Relaxed surfaces of SnPt3 (Pm-3m)

Miller indices refer to the conventional cell with roughly a = 4.0 Å. A slab's termination, or an adsorbate's site, needn't be the most stable one. Unless it was free, the lattice is the bulk crystal's, which may come from another functional.

A (111) slab (12 Pt and 4 Sn atoms), relaxed in r2SCAN:
16
Lattice="5.6926 0 0 2.8463 4.9299 0 0 0 21.252" pbc="T T F"
Sn 5.693 3.287 6.985
Pt 1.434 0.828 7.197
Pt 4.259 0.828 7.197
Pt 2.846 3.275 7.197
Sn 2.846 1.643 9.429
Pt 5.693 1.647 9.481
Pt 4.272 4.107 9.481
Pt 7.113 4.107 9.481
Sn 0 0 11.823
Pt 4.272 2.467 11.771
Pt 7.113 2.467 11.771
Pt 5.693 4.927 11.771
Pt 1.413 0.816 14.055
Pt 4.28 0.816 14.055
Pt 2.846 3.299 14.055
Sn 5.693 3.287 14.267

A (111) slab with S added as an adsorbate (12 Pt, 1 S and 4 Sn atoms), relaxed in r2SCAN with the first 8 atoms held:
17
Lattice="5.6926 0 0 2.8463 4.9299 0 0 0 21.252" pbc="T T F"
Sn 5.693 3.287 5.735
Pt 1.434 0.828 5.947
Pt 4.259 0.828 5.947
Pt 2.846 3.275 5.947
Sn 2.846 1.643 8.179
Pt 5.693 1.647 8.231
Pt 4.272 4.107 8.231
Pt 7.113 4.107 8.231
Pt 2.892 0.017 10.547
Pt 1.416 2.417 10.547
Pt 4.232 2.495 10.547
Sn 0 0 10.554
Sn 5.693 3.287 12.82
Pt 1.514 0.708 12.95
Pt 4.322 0.958 12.95
Pt 2.702 3.264 12.95
S 0 0 14.583

A (111) slab with S added as an adsorbate (12 Pt, 1 S and 4 Sn atoms), relaxed in r2SCAN with the first 8 atoms held:
17
Lattice="5.6926 0 0 2.8463 4.9299 0 0 0 21.252" pbc="T T F"
Sn 5.693 3.287 5.735
Pt 1.434 0.828 5.947
Pt 4.259 0.828 5.947
Pt 2.846 3.275 5.947
Sn 2.846 1.643 8.179
Pt 5.693 1.647 8.231
Pt 4.272 4.107 8.231
Pt 7.113 4.107 8.231
Pt 4.249 2.502 10.524
Pt 7.091 2.479 10.547
Pt 5.65 4.929 10.524
Sn 5.671 0.013 10.555
Pt 4.2 0.862 12.752
Pt 1.347 0.928 12.856
Pt 2.716 3.299 12.856
Sn 5.692 3.287 13.075
S 3.929 4.305 14.606
